Relaxed surfaces of AlGaTe3 (Cc)

Miller indices refer to the conventional cell with roughly a = 7.2 Å, b = 12.7 Å, c = 7.2 Å, beta = 108.6°. A slab's termination, or an adsorbate's site, needn't be the most stable one. Unless it was free, the lattice is the bulk crystal's, which may come from another functional.

A (010) slab with H added as an adsorbate (4 Al, 4 Ga, 1 H and 12 Te atoms, net moment 0.9 μB), relaxed in r2SCAN+rVV10 with the first 13 atoms held:
21
Lattice="7.2324 0 0 -2.3449 6.8633 0 0 0 24.9627" pbc="T T F"
Te -0.095 2.553 5.736
Te 2.578 6.106 5.949
Ga 2.02 3.695 6.481
Te -1.208 6.079 7.908
Al -1.06 3.387 7.993
Al 1.316 6.847 8.075
Te 3.618 2.634 8.26
Ga 0.037 0.222 10.123
Te 0.102 2.77 10.198
Te 2.517 5.925 10.254
Te -1.099 5.925 12.209
Ga 3.654 0.222 12.339
Te 3.718 2.77 12.265
Te -0.021 2.679 14.181
Al 0.066 0.036 14.404
Al 2.542 3.406 14.48
Te 2.396 6.111 14.551
Ga -1.115 3.453 16.494
Te -1.178 6.089 16.581
Te 3.586 2.797 16.755
H -0.277 2.913 17.677

A (010) slab with H added as an adsorbate (4 Al, 4 Ga, 1 H and 12 Te atoms, net moment 0.8 μB), relaxed in r2SCAN+rVV10 with the first 13 atoms held:
21
Lattice="7.2324 0 0 -2.3449 6.8633 0 0 0 24.9627" pbc="T T F"
Te -0.095 2.553 5.736
Te 2.578 6.106 5.949
Ga 2.02 3.695 6.481
Te -1.208 6.079 7.908
Al -1.06 3.387 7.993
Al 1.316 6.847 8.075
Te 3.618 2.634 8.26
Ga 0.037 0.222 10.123
Te 0.102 2.77 10.198
Te 2.517 5.925 10.254
Te -1.099 5.925 12.209
Ga 3.654 0.222 12.339
Te 3.718 2.77 12.265
Te -0.038 2.386 14.17
H 4.869 4.624 14.379
Al 2.406 3.358 14.46
Te 2.247 6.059 14.6
Al 4.904 6.466 14.564
Ga 5.587 3.843 15.659
Te 3.532 2.682 16.697
Te -1.04 6.099 16.794

A (010) slab (4 Al, 4 Ga and 12 Te atoms), relaxed in r2SCAN+rVV10 with the first 13 atoms held:
20
Lattice="7.2324 0 0 -2.3449 6.8633 0 0 0 24.9627" pbc="T T F"
Te -0.095 2.553 5.736
Te 2.578 6.106 5.949
Ga 2.02 3.695 6.481
Te -1.208 6.079 7.908
Al -1.06 3.387 7.993
Al 1.316 6.847 8.075
Te 3.618 2.634 8.26
Ga 0.037 0.222 10.123
Te 0.102 2.77 10.198
Te 2.517 5.925 10.254
Te -1.099 5.925 12.209
Ga 3.654 0.222 12.339
Te 3.718 2.77 12.265
Te 0.007 2.65 14.195
Al 0.051 0.001 14.387
Al 2.565 3.393 14.469
Te 2.417 6.082 14.55
Ga 5.644 3.712 15.972
Te -1.043 6.121 16.518
Te 3.54 2.553 16.721
